Relaxed structures from a DFT study of the etch step (*O)SiF3 + CF2(g) → SiF3-CF2-*O (CF2 inserting into the Si-O back bond; once the site has reacted with 2 HF) on α-cristobalite SiO2(101) with 4.9 F per nm²

They can include metastable forms, forms that only their symmetry keeps from distorting, and reference structures, such as a clean host or a free molecule. Many lattices were held, and may come from another functional. Learned potentials proposed many of the starting structures, and made any amorphous part.

A slab (1 C, 12 F, 10 H, 56 O and 32 Si atoms), relaxed in r2SCAN+rVV10 with the first 40 atoms held:
111
Lattice="12.8567 0 0 -2.0524 12.6918 0 0 0 25" pbc="T T F"
H 7.08 2.814 6
H 3.353 5.987 6
H -0.375 9.16 6
H 8.755 12.333 6
H 1.73 0.184 6.474
H 10.859 3.357 6.474
H 7.132 6.53 6.474
H 3.405 9.703 6.474
O 5.86 1.102 7.332
O 2.133 4.275 7.332
O 11.262 7.448 7.332
O 7.535 10.621 7.332
Si 6.589 2.542 7.355
Si 2.862 5.715 7.355
Si -0.866 8.888 7.355
Si 8.264 12.061 7.355
Si 2.254 0.295 7.843
O 9.267 0.518 7.774
Si 11.383 3.467 7.843
O 5.539 3.691 7.774
Si 7.656 6.64 7.843
O 1.812 6.864 7.774
Si 3.929 9.813 7.843
O 10.941 10.037 7.774
O 0 2.816 7.898
O 9.129 5.989 7.898
O 5.402 9.162 7.898
O 1.675 12.335 7.898
Si 5.232 0.017 8.345
O 2.383 1.84 8.29
Si 1.505 3.19 8.345
O 11.512 5.013 8.29
Si 10.634 6.363 8.345
O 7.785 8.186 8.29
Si 6.907 9.536 8.345
O 4.058 11.358 8.29
O 7.806 2.577 8.414
O 4.078 5.75 8.414
O 0.351 8.923 8.414
O 9.481 12.096 8.414
Si 5.378 4.893 8.843
Si 1.65 8.066 8.844
Si 10.78 11.238 8.848
Si 9.1 1.714 8.852
O 10.407 2.67 8.869
O 6.683 5.845 8.868
O 2.954 9.02 8.868
O -0.773 12.195 8.867
O 5.256 0.652 9.832
O 1.552 3.831 9.83
O 10.674 7.004 9.829
O 6.916 10.187 9.823
O 8.882 1.119 10.343
O 5.183 4.291 10.329
O 1.45 7.472 10.331
O 10.595 10.645 10.336
O 5.785 8.293 11.225
Si 4.693 0.36 11.315
O 0.313 2.097 11.321
Si 1.017 3.547 11.324
O 9.361 5.325 11.319
Si 10.132 6.745 11.326
Si 6.377 9.806 11.293
O 1.94 11.596 11.304
O 3.587 1.461 11.74
O -0.044 4.684 11.744
O 5.203 10.847 11.705
O 11.043 0.622 11.78
Si 9.582 1.3 11.79
O 7.298 3.747 11.849
Si 5.815 4.385 11.813
O 3.564 6.953 11.842
Si 2.088 7.608 11.81
O 9.102 7.903 11.752
Si -1.652 10.794 11.829
O -0.185 10.118 11.903
H 6.78 0.235 12.094
O 9.754 2.872 12.14
O -1.479 12.346 12.244
Si 12.528 0.982 12.287
Si 8.8 4.159 12.269
O 5.926 5.915 12.313
Si 5.084 7.281 12.261
O 2.226 9.157 12.251
Si 1.33 10.491 12.303
O 5.899 0.508 12.396
O 2.239 3.605 12.381
O 11.361 6.758 12.373
O 7.579 9.91 12.361
H 4.976 10.804 12.646
Si 3.502 2.692 12.782
O 4.853 3.56 12.805
Si -0.2 5.901 12.794
O 1.118 6.824 12.83
Si 8.9 9.111 12.809
O 10.205 10.05 12.843
O 8.622 0.623 12.896
F 5.101 7.958 13.687
F 12.495 1.552 13.754
F 8.813 4.657 13.763
F 1.386 11.073 13.767
F 3.305 2.125 14.235
F -0.416 5.328 14.238
F 8.689 8.523 14.247
F 8.043 11.959 14.345
Si 6.573 12.608 14.378
F 5.732 11.243 14.458
F 6.586 2.131 14.617
C 6.73 0.859 14.672
F 5.711 0.349 15.252
F 8.861 0.775 15.713

A slab (1 C, 12 F, 10 H, 56 O and 32 Si atoms), relaxed in r2SCAN+rVV10 with the first 40 atoms held:
111
Lattice="12.8567 0 0 -2.0524 12.6918 0 0 0 25" pbc="T T F"
H 7.08 2.814 6
H 3.353 5.987 6
H -0.375 9.16 6
H 8.755 12.333 6
H 1.73 0.184 6.474
H 10.859 3.357 6.474
H 7.132 6.53 6.474
H 3.405 9.703 6.474
O 5.86 1.102 7.332
O 2.133 4.275 7.332
O 11.262 7.448 7.332
O 7.535 10.621 7.332
Si 6.589 2.542 7.355
Si 2.862 5.715 7.355
Si -0.866 8.888 7.355
Si 8.264 12.061 7.355
Si 2.254 0.295 7.843
O 9.267 0.518 7.774
Si 11.383 3.467 7.843
O 5.539 3.691 7.774
Si 7.656 6.64 7.843
O 1.812 6.864 7.774
Si 3.929 9.813 7.843
O 10.941 10.037 7.774
O 0 2.816 7.898
O 9.129 5.989 7.898
O 5.402 9.162 7.898
O 1.675 12.335 7.898
Si 5.232 0.017 8.345
O 2.383 1.84 8.29
Si 1.505 3.19 8.345
O 11.512 5.013 8.29
Si 10.634 6.363 8.345
O 7.785 8.186 8.29
Si 6.907 9.536 8.345
O 4.058 11.358 8.29
O 7.806 2.577 8.414
O 4.078 5.75 8.414
O 0.351 8.923 8.414
O 9.481 12.096 8.414
Si 9.102 1.717 8.846
Si 5.377 4.892 8.847
Si 1.651 8.066 8.844
Si 10.78 11.238 8.845
O 10.408 2.672 8.871
O 6.683 5.844 8.868
O 2.956 9.018 8.867
O -0.774 12.195 8.867
O 5.248 0.65 9.83
O 1.544 3.843 9.824
O 10.661 6.999 9.831
O 6.947 10.169 9.829
O 8.902 1.126 10.344
O 5.172 4.299 10.333
O 1.448 7.476 10.332
O 10.584 10.644 10.332
Si 4.654 0.386 11.311
O 0.254 2.144 11.306
Si 0.991 3.583 11.315
O 9.322 5.348 11.342
Si 10.099 6.765 11.325
O 5.755 8.312 11.253
Si 6.342 9.827 11.283
O 1.868 11.63 11.298
O 5.159 10.891 11.569
O 3.537 1.505 11.678
O -0.062 4.738 11.715
O 9.075 7.95 11.714
Si 9.576 1.337 11.79
Si 5.778 4.391 11.83
Si 2.064 7.639 11.819
Si -1.679 10.816 11.827
O 11.024 0.646 11.864
O 7.266 3.763 11.869
O 3.536 6.978 11.883
O -0.226 10.118 11.938
H 6.715 0.337 12.199
O 9.705 2.892 12.187
O 2.207 9.195 12.233
O -1.489 12.374 12.211
Si 12.534 1.018 12.296
Si 8.754 4.191 12.305
O 5.897 5.926 12.322
Si 5.061 7.293 12.288
Si 1.292 10.52 12.308
O 5.796 0.522 12.437
O 2.198 3.625 12.385
O 11.319 6.789 12.382
O 7.516 9.946 12.396
H 4.713 10.826 12.423
O 8.567 0.547 12.84
Si 3.462 2.696 12.768
O 4.805 3.576 12.814
Si -0.231 5.937 12.785
O 1.075 6.876 12.835
Si 8.857 9.138 12.788
O 10.136 10.115 12.837
F 5.101 7.965 13.716
F 12.571 1.573 13.766
F 8.78 4.71 13.788
F 1.355 11.083 13.777
C 8.534 0.755 14.192
F 3.233 2.097 14.2
F -0.444 5.339 14.22
F 8.672 8.522 14.219
F 4.809 11.123 14.378
F 7.73 1.824 14.461
F 9.787 1.111 14.633
Si 5.925 11.905 15.169
F 7.157 10.962 15.354
F 5.36 12.342 16.556

A slab (1 C, 12 F, 10 H, 56 O and 32 Si atoms), relaxed in r2SCAN+rVV10 with the first 40 atoms held:
111
Lattice="12.8567 0 0 -2.0524 12.6918 0 0 0 25" pbc="T T F"
H 7.08 2.814 6
H 3.353 5.987 6
H -0.375 9.16 6
H 8.755 12.333 6
H 1.73 0.184 6.474
H 10.859 3.357 6.474
H 7.132 6.53 6.474
H 3.405 9.703 6.474
O 5.86 1.102 7.332
O 2.133 4.275 7.332
O 11.262 7.448 7.332
O 7.535 10.621 7.332
Si 6.589 2.542 7.355
Si 2.862 5.715 7.355
Si -0.866 8.888 7.355
Si 8.264 12.061 7.355
Si 2.254 0.295 7.843
O 9.267 0.518 7.774
Si 11.383 3.467 7.843
O 5.539 3.691 7.774
Si 7.656 6.64 7.843
O 1.812 6.864 7.774
Si 3.929 9.813 7.843
O 10.941 10.037 7.774
O 0 2.816 7.898
O 9.129 5.989 7.898
O 5.402 9.162 7.898
O 1.675 12.335 7.898
Si 5.232 0.017 8.345
O 2.383 1.84 8.29
Si 1.505 3.19 8.345
O 11.512 5.013 8.29
Si 10.634 6.363 8.345
O 7.785 8.186 8.29
Si 6.907 9.536 8.345
O 4.058 11.358 8.29
O 7.806 2.577 8.414
O 4.078 5.75 8.414
O 0.351 8.923 8.414
O 9.481 12.096 8.414
Si 9.098 1.714 8.847
Si 5.377 4.892 8.844
Si 1.652 8.066 8.844
Si 10.78 11.238 8.846
O 10.406 2.669 8.87
O 6.684 5.842 8.868
O 2.955 9.018 8.866
O -0.776 12.199 8.866
O 5.249 0.658 9.827
O 1.549 3.854 9.82
O 10.654 6.999 9.833
O 6.959 10.172 9.824
O 8.879 1.112 10.336
O 5.175 4.294 10.332
O 1.455 7.47 10.331
O 10.604 10.644 10.336
Si 4.689 0.363 11.31
O 0.364 2.128 11.347
Si 1.033 3.593 11.322
Si 10.124 6.76 11.338
O 5.809 8.316 11.258
Si 6.34 9.852 11.287
O 1.869 11.628 11.268
O 9.398 5.315 11.377
O 5.069 10.751 11.626
O 11.089 0.646 11.701
O 3.602 1.498 11.73
O -0.042 4.716 11.746
Si 9.604 1.268 11.764
O 7.303 3.765 11.834
Si 5.822 4.403 11.81
O 3.574 6.982 11.847
Si 2.097 7.633 11.808
O 9.079 7.918 11.751
Si -1.65 10.798 11.83
O -0.195 10.108 11.939
H 5.007 11.671 11.932
O 9.709 2.821 12.198
O 2.22 9.182 12.233
O -1.459 12.354 12.234
O 5.953 0.388 12.311
Si 12.556 0.992 12.264
Si 8.797 4.145 12.299
O 5.927 5.93 12.305
Si 5.093 7.306 12.28
Si 1.327 10.514 12.294
O 2.271 3.673 12.361
O 11.368 6.808 12.368
O 7.56 9.999 12.357
Si 3.511 2.731 12.76
O 4.883 3.564 12.822
Si -0.198 5.943 12.79
O 1.129 6.849 12.833
Si 8.865 9.149 12.782
O 10.176 10.08 12.836
O 8.779 0.426 12.876
H 5.872 0.67 13.259
F 12.455 1.528 13.743
F 5.114 7.928 13.727
F 8.79 4.631 13.797
F 1.405 11.116 13.751
F 3.278 2.166 14.218
F -0.429 5.367 14.232
F 8.633 8.575 14.226
Si 6.847 12.472 14.332
F 5.776 11.347 14.504
F 8.281 11.9 14.598
C 5.748 1.245 15.047
F 8.597 0.87 15.425
F 5.994 2.413 15.536
F 5.284 0.526 16.012

A slab (1 C, 12 F, 10 H, 56 O and 32 Si atoms), relaxed in r2SCAN+rVV10 with the first 40 atoms held:
111
Lattice="12.8567 0 0 -2.0524 12.6918 0 0 0 25" pbc="T T F"
H 7.08 2.814 6
H 3.353 5.987 6
H -0.375 9.16 6
H 8.755 12.333 6
H 1.73 0.184 6.474
H 10.859 3.357 6.474
H 7.132 6.53 6.474
H 3.405 9.703 6.474
O 5.86 1.102 7.332
O 2.133 4.275 7.332
O 11.262 7.448 7.332
O 7.535 10.621 7.332
Si 6.589 2.542 7.355
Si 2.862 5.715 7.355
Si -0.866 8.888 7.355
Si 8.264 12.061 7.355
Si 2.254 0.295 7.843
O 9.267 0.518 7.774
Si 11.383 3.467 7.843
O 5.539 3.691 7.774
Si 7.656 6.64 7.843
O 1.812 6.864 7.774
Si 3.929 9.813 7.843
O 10.941 10.037 7.774
O 0 2.816 7.898
O 9.129 5.989 7.898
O 5.402 9.162 7.898
O 1.675 12.335 7.898
Si 5.232 0.017 8.345
O 2.383 1.84 8.29
Si 1.505 3.19 8.345
O 11.512 5.013 8.29
Si 10.634 6.363 8.345
O 7.785 8.186 8.29
Si 6.907 9.536 8.345
O 4.058 11.358 8.29
O 7.806 2.577 8.414
O 4.078 5.75 8.414
O 0.351 8.923 8.414
O 9.481 12.096 8.414
Si 5.378 4.892 8.844
Si 1.65 8.066 8.844
Si 10.78 11.238 8.848
Si 9.1 1.714 8.851
O 10.407 2.669 8.868
O 6.683 5.845 8.867
O 2.955 9.019 8.868
O -0.774 12.195 8.867
O 5.258 0.652 9.832
O 1.552 3.835 9.827
O 10.674 7.004 9.829
O 6.915 10.19 9.822
O 8.883 1.119 10.342
O 5.184 4.293 10.33
O 1.45 7.469 10.329
O 10.597 10.642 10.336
O 5.798 8.29 11.225
Si 4.698 0.362 11.316
O 0.321 2.097 11.317
Si 1.02 3.549 11.322
O 9.371 5.323 11.326
Si 10.138 6.745 11.329
Si 6.383 9.806 11.293
O 1.945 11.597 11.305
O 3.591 1.462 11.74
O -0.044 4.683 11.745
O 5.205 10.843 11.708
O 11.051 0.622 11.769
Si 9.588 1.297 11.787
O 7.303 3.749 11.844
Si 5.818 4.385 11.814
O 3.571 6.954 11.831
Si 2.094 7.606 11.807
O 9.106 7.901 11.757
Si -1.646 10.792 11.827
O -0.178 10.117 11.9
H 6.783 0.232 12.103
O 9.756 2.868 12.144
O 2.23 9.155 12.246
O -1.473 12.345 12.24
Si 12.534 0.98 12.281
Si 8.804 4.157 12.272
O 5.93 5.915 12.315
Si 5.089 7.281 12.259
Si 1.336 10.49 12.302
O 5.902 0.511 12.4
O 2.244 3.608 12.378
O 11.371 6.764 12.37
O 7.589 9.915 12.355
H 4.977 10.801 12.649
Si 3.505 2.693 12.781
O 4.857 3.56 12.806
Si -0.193 5.903 12.793
O 1.13 6.818 12.828
Si 8.906 9.113 12.809
O 10.214 10.048 12.844
O 8.637 0.611 12.893
F 12.497 1.551 13.747
F 5.1 7.96 13.683
F 8.81 4.653 13.767
F 1.392 11.069 13.768
F 3.302 2.128 14.233
F -0.412 5.334 14.239
F 8.689 8.531 14.249
F 8.06 11.942 14.339
Si 6.596 12.604 14.378
F 5.741 11.249 14.466
F 6.635 2.153 14.606
C 6.768 0.881 14.683
F 5.752 0.392 15.285
F 8.898 0.772 15.711

A slab (1 C, 12 F, 10 H, 56 O and 32 Si atoms), relaxed in r2SCAN+rVV10 with the first 40 atoms held:
111
Lattice="12.8567 0 0 -2.0524 12.6918 0 0 0 25" pbc="T T F"
H 7.08 2.814 6
H 3.353 5.987 6
H -0.375 9.16 6
H 8.755 12.333 6
H 1.73 0.184 6.474
H 10.859 3.357 6.474
H 7.132 6.53 6.474
H 3.405 9.703 6.474
O 5.86 1.102 7.332
O 2.133 4.275 7.332
O 11.262 7.448 7.332
O 7.535 10.621 7.332
Si 6.589 2.542 7.355
Si 2.862 5.715 7.355
Si -0.866 8.888 7.355
Si 8.264 12.061 7.355
Si 2.254 0.295 7.843
O 9.267 0.518 7.774
Si 11.383 3.467 7.843
O 5.539 3.691 7.774
Si 7.656 6.64 7.843
O 1.812 6.864 7.774
Si 3.929 9.813 7.843
O 10.941 10.037 7.774
O 0 2.816 7.898
O 9.129 5.989 7.898
O 5.402 9.162 7.898
O 1.675 12.335 7.898
Si 5.232 0.017 8.345
O 2.383 1.84 8.29
Si 1.505 3.19 8.345
O 11.512 5.013 8.29
Si 10.634 6.363 8.345
O 7.785 8.186 8.29
Si 6.907 9.536 8.345
O 4.058 11.358 8.29
O 7.806 2.577 8.414
O 4.078 5.75 8.414
O 0.351 8.923 8.414
O 9.481 12.096 8.414
Si 5.377 4.891 8.846
Si 1.651 8.066 8.844
Si 10.78 11.238 8.844
Si 9.098 1.713 8.853
O 10.408 2.667 8.87
O 6.683 5.844 8.867
O 2.956 9.019 8.867
O -0.776 12.197 8.868
O 5.253 0.657 9.825
O 1.552 3.847 9.821
O 10.679 7.012 9.825
O 6.928 10.185 9.821
O 5.176 4.293 10.331
O 1.455 7.472 10.332
O 10.589 10.645 10.332
O 8.883 1.126 10.352
Si 4.711 0.408 11.328
O 0.325 2.131 11.329
Si 1.03 3.585 11.32
O 9.364 5.34 11.313
Si 10.13 6.763 11.32
O 5.789 8.332 11.263
Si 6.376 9.848 11.298
O 1.952 11.64 11.346
O 3.578 1.512 11.703
O -0.047 4.713 11.73
O 9.101 7.928 11.737
O 5.215 10.906 11.675
O 11.056 0.642 11.778
Si 9.587 1.314 11.792
O 7.294 3.763 11.839
Si 5.806 4.398 11.818
O 3.57 6.972 11.848
Si 2.095 7.628 11.81
Si -1.636 10.796 11.814
O -0.17 10.129 11.875
H 6.768 0.324 12.219
O 9.74 2.884 12.156
O 2.232 9.178 12.237
O -1.465 12.355 12.219
Si 12.551 0.99 12.254
Si 8.787 4.181 12.261
O 5.935 5.935 12.295
Si 5.088 7.3 12.277
Si 1.339 10.514 12.311
O 5.873 0.627 12.419
O 2.247 3.652 12.374
O 11.355 6.782 12.373
O 7.595 9.964 12.359
H 5.07 11.003 12.632
Si 3.502 2.715 12.776
O 4.847 3.594 12.825
Si -0.199 5.928 12.783
O 1.118 6.848 12.831
Si 8.904 9.136 12.795
O 10.215 10.071 12.841
O 8.711 0.585 12.94
F 12.492 1.529 13.748
F 5.105 7.936 13.72
F 8.805 4.698 13.751
F 1.339 11.047 13.792
F 3.245 2.143 14.214
F -0.426 5.337 14.222
F 8.692 8.543 14.231
F 5.571 11.525 14.274
Si 6.746 12.624 14.429
F 7.939 11.627 14.748
C 10.284 1.436 15.146
F 10.221 2.713 15.084
F 8.119 0.73 15.64
F 11.043 1.116 16.126

A slab (1 C, 12 F, 10 H, 56 O and 32 Si atoms), relaxed in r2SCAN+rVV10 with the first 40 atoms held:
111
Lattice="12.8567 0 0 -2.0524 12.6918 0 0 0 25" pbc="T T F"
H 7.08 2.814 6
H 3.353 5.987 6
H -0.375 9.16 6
H 8.755 12.333 6
H 1.73 0.184 6.474
H 10.859 3.357 6.474
H 7.132 6.53 6.474
H 3.405 9.703 6.474
O 5.86 1.102 7.332
O 2.133 4.275 7.332
O 11.262 7.448 7.332
O 7.535 10.621 7.332
Si 6.589 2.542 7.355
Si 2.862 5.715 7.355
Si -0.866 8.888 7.355
Si 8.264 12.061 7.355
Si 2.254 0.295 7.843
O 9.267 0.518 7.774
Si 11.383 3.467 7.843
O 5.539 3.691 7.774
Si 7.656 6.64 7.843
O 1.812 6.864 7.774
Si 3.929 9.813 7.843
O 10.941 10.037 7.774
O 0 2.816 7.898
O 9.129 5.989 7.898
O 5.402 9.162 7.898
O 1.675 12.335 7.898
Si 5.232 0.017 8.345
O 2.383 1.84 8.29
Si 1.505 3.19 8.345
O 11.512 5.013 8.29
Si 10.634 6.363 8.345
O 7.785 8.186 8.29
Si 6.907 9.536 8.345
O 4.058 11.358 8.29
O 7.806 2.577 8.414
O 4.078 5.75 8.414
O 0.351 8.923 8.414
O 9.481 12.096 8.414
Si 5.376 4.892 8.846
Si 1.651 8.067 8.842
Si 10.78 11.238 8.842
Si 9.102 1.714 8.856
O 10.407 2.672 8.869
O 6.683 5.843 8.868
O 2.956 9.018 8.867
O -0.775 12.195 8.867
O 5.244 0.656 9.828
O 1.547 3.854 9.819
O 10.657 7 9.832
O 6.943 10.175 9.825
O 5.167 4.296 10.33
O 1.448 7.475 10.329
O 10.583 10.633 10.325
O 8.917 1.128 10.359
Si 4.661 0.39 11.313
O 0.25 2.145 11.27
Si 0.986 3.584 11.304
O 9.313 5.359 11.35
Si 10.099 6.772 11.329
O 5.788 8.309 11.258
Si 6.352 9.832 11.284
O 1.889 11.628 11.308
O 5.158 10.881 11.579
O 3.536 1.498 11.689
O -0.072 4.731 11.714
O 9.084 7.959 11.73
Si 9.569 1.325 11.828
Si 5.773 4.389 11.827
Si 2.077 7.635 11.81
Si -1.664 10.809 11.812
O 11.032 0.652 11.908
O 7.259 3.753 11.863
O 3.551 6.98 11.857
O -0.211 10.113 11.914
H 6.73 0.374 12.148
O 9.701 2.895 12.177
O 2.213 9.187 12.234
O -1.467 12.373 12.173
Si 12.558 1.014 12.269
Si 8.747 4.188 12.294
O 5.901 5.921 12.319
Si 5.072 7.294 12.282
Si 1.303 10.513 12.306
O 5.821 0.548 12.422
O 2.187 3.618 12.38
O 11.326 6.79 12.38
O 7.538 9.975 12.381
H 4.824 10.894 12.486
Si 3.454 2.696 12.77
O 4.796 3.579 12.812
Si -0.223 5.938 12.778
O 1.093 6.861 12.825
Si 8.87 9.16 12.792
O 10.161 10.122 12.838
O 8.603 0.569 12.892
F -0.18 1.578 13.741
F 5.094 7.959 13.712
F 8.754 4.696 13.784
F 1.345 11.073 13.777
F 3.216 2.111 14.206
F -0.429 5.349 14.218
F 8.669 8.563 14.229
F 5.445 11.398 14.264
Si 6.489 12.582 14.348
F 7.849 11.936 14.777
C 10.54 2.044 15.199
F 10.833 3.306 15.241
F 7.979 0.848 15.447
F 11.085 1.525 16.26

A slab (1 C, 12 F, 10 H, 56 O and 32 Si atoms), relaxed in r2SCAN+rVV10 with the first 40 atoms held:
111
Lattice="12.8567 0 0 -2.0524 12.6918 0 0 0 25" pbc="T T F"
H 7.08 2.814 6
H 3.353 5.987 6
H -0.375 9.16 6
H 8.755 12.333 6
H 1.73 0.184 6.474
H 10.859 3.357 6.474
H 7.132 6.53 6.474
H 3.405 9.703 6.474
O 5.86 1.102 7.332
O 2.133 4.275 7.332
O 11.262 7.448 7.332
O 7.535 10.621 7.332
Si 6.589 2.542 7.355
Si 2.862 5.715 7.355
Si -0.866 8.888 7.355
Si 8.264 12.061 7.355
Si 2.254 0.295 7.843
O 9.267 0.518 7.774
Si 11.383 3.467 7.843
O 5.539 3.691 7.774
Si 7.656 6.64 7.843
O 1.812 6.864 7.774
Si 3.929 9.813 7.843
O 10.941 10.037 7.774
O 0 2.816 7.898
O 9.129 5.989 7.898
O 5.402 9.162 7.898
O 1.675 12.335 7.898
Si 5.232 0.017 8.345
O 2.383 1.84 8.29
Si 1.505 3.19 8.345
O 11.512 5.013 8.29
Si 10.634 6.363 8.345
O 7.785 8.186 8.29
Si 6.907 9.536 8.345
O 4.058 11.358 8.29
O 7.806 2.577 8.414
O 4.078 5.75 8.414
O 0.351 8.923 8.414
O 9.481 12.096 8.414
Si 9.101 1.716 8.846
Si 5.377 4.891 8.848
Si 1.651 8.066 8.844
Si 10.781 11.238 8.846
O 10.407 2.67 8.869
O 6.682 5.844 8.866
O 2.956 9.018 8.867
O -0.775 12.195 8.867
O 5.24 0.661 9.824
O 1.545 3.839 9.825
O 10.67 7.006 9.828
O 6.94 10.178 9.826
O 8.897 1.12 10.342
O 5.183 4.294 10.335
O 1.45 7.477 10.332
O 10.59 10.645 10.334
O 5.782 8.306 11.247
Si 4.672 0.384 11.311
O 0.276 2.138 11.326
Si 1.007 3.579 11.322
O 9.333 5.357 11.334
Si 10.117 6.769 11.325
Si 6.36 9.824 11.288
O 1.899 11.624 11.302
O 5.174 10.876 11.61
O 3.561 1.491 11.718
O -0.048 4.73 11.726
O 9.096 7.949 11.727
Si 9.588 1.336 11.782
Si 5.797 4.387 11.83
Si 2.079 7.634 11.814
Si -1.663 10.814 11.826
O 11.033 0.64 11.852
O 7.286 3.76 11.871
O 3.553 6.976 11.858
O -0.207 10.122 11.924
H 6.753 0.285 12.084
O 9.739 2.899 12.14
O 2.219 9.188 12.237
O -1.476 12.371 12.216
Si 12.539 1.009 12.302
Si 8.781 4.188 12.288
O 5.91 5.922 12.32
Si 5.075 7.291 12.277
Si 1.31 10.516 12.307
O 5.866 0.524 12.389
O 2.225 3.63 12.378
O 11.34 6.786 12.378
O 7.545 9.947 12.383
H 4.76 10.804 12.48
O 8.56 0.593 12.838
Si 3.481 2.7 12.786
O 4.832 3.569 12.82
Si -0.212 5.934 12.79
O 1.1 6.865 12.836
Si 8.879 9.142 12.795
O 10.166 10.107 12.845
F 5.099 7.965 13.704
F 12.545 1.555 13.776
F 8.816 4.688 13.778
F 1.365 11.086 13.774
C 8.699 0.457 14.188
F 3.238 2.126 14.224
F -0.428 5.347 14.228
F 8.679 8.543 14.231
F 4.543 11.218 14.369
F 7.695 12.307 14.453
F 9.05 1.663 14.741
Si 5.104 12.496 15.109
F 6.057 0.9 15.256
F 5.584 12.054 16.529

A slab (1 C, 12 F, 10 H, 56 O and 32 Si atoms), relaxed in r2SCAN+rVV10 with the first 40 atoms held:
111
Lattice="12.8567 0 0 -2.0524 12.6918 0 0 0 25" pbc="T T F"
H 7.08 2.814 6
H 3.353 5.987 6
H -0.375 9.16 6
H 8.755 12.333 6
H 1.73 0.184 6.474
H 10.859 3.357 6.474
H 7.132 6.53 6.474
H 3.405 9.703 6.474
O 5.86 1.102 7.332
O 2.133 4.275 7.332
O 11.262 7.448 7.332
O 7.535 10.621 7.332
Si 6.589 2.542 7.355
Si 2.862 5.715 7.355
Si -0.866 8.888 7.355
Si 8.264 12.061 7.355
Si 2.254 0.295 7.843
O 9.267 0.518 7.774
Si 11.383 3.467 7.843
O 5.539 3.691 7.774
Si 7.656 6.64 7.843
O 1.812 6.864 7.774
Si 3.929 9.813 7.843
O 10.941 10.037 7.774
O 0 2.816 7.898
O 9.129 5.989 7.898
O 5.402 9.162 7.898
O 1.675 12.335 7.898
Si 5.232 0.017 8.345
O 2.383 1.84 8.29
Si 1.505 3.19 8.345
O 11.512 5.013 8.29
Si 10.634 6.363 8.345
O 7.785 8.186 8.29
Si 6.907 9.536 8.345
O 4.058 11.358 8.29
O 7.806 2.577 8.414
O 4.078 5.75 8.414
O 0.351 8.923 8.414
O 9.481 12.096 8.414
Si 9.101 1.717 8.846
Si 5.377 4.892 8.847
Si 1.651 8.066 8.844
Si 10.78 11.238 8.845
O 10.407 2.671 8.87
O 6.683 5.844 8.867
O 2.956 9.018 8.867
O -0.775 12.195 8.867
O 5.249 0.648 9.831
O 1.544 3.846 9.822
O 10.667 7.002 9.829
O 6.941 10.172 9.829
O 8.903 1.124 10.343
O 5.173 4.298 10.334
O 1.448 7.475 10.331
O 10.583 10.643 10.331
O 5.763 8.306 11.248
Si 4.658 0.382 11.313
O 0.267 2.142 11.306
Si 0.996 3.584 11.314
O 9.325 5.351 11.334
Si 10.104 6.767 11.322
Si 6.344 9.823 11.284
O 1.869 11.627 11.297
O 5.158 10.881 11.585
O 3.542 1.503 11.678
O -0.061 4.734 11.717
O 9.081 7.952 11.71
Si 9.582 1.338 11.787
Si 5.782 4.388 11.83
Si 2.067 7.637 11.817
Si -1.677 10.813 11.825
O 11.031 0.648 11.855
O 7.271 3.764 11.865
O 3.539 6.978 11.874
O -0.225 10.113 11.932
H 6.716 0.315 12.203
O 9.712 2.895 12.178
O 2.207 9.193 12.233
O -1.484 12.371 12.208
Si 12.541 1.016 12.292
Si 8.76 4.193 12.296
O 5.897 5.923 12.324
Si 5.064 7.292 12.284
Si 1.292 10.517 12.306
O 5.801 0.516 12.439
O 2.208 3.632 12.378
O 11.322 6.787 12.381
O 7.521 9.945 12.391
H 4.717 10.807 12.441
O 8.58 0.548 12.842
Si 3.466 2.695 12.766
O 4.814 3.57 12.815
Si -0.228 5.935 12.786
O 1.081 6.87 12.834
Si 8.862 9.137 12.788
O 10.14 10.115 12.84
F 5.098 7.971 13.709
F 12.575 1.569 13.763
F 8.788 4.713 13.779
F 1.35 11.082 13.775
C 8.561 0.749 14.195
F 3.226 2.1 14.197
F -0.442 5.34 14.221
F 8.673 8.515 14.216
F 4.843 11.12 14.426
F 7.75 1.807 14.481
F 9.817 1.118 14.621
Si 6.002 11.884 15.172
F 7.245 10.941 15.271
F 5.518 12.29 16.599
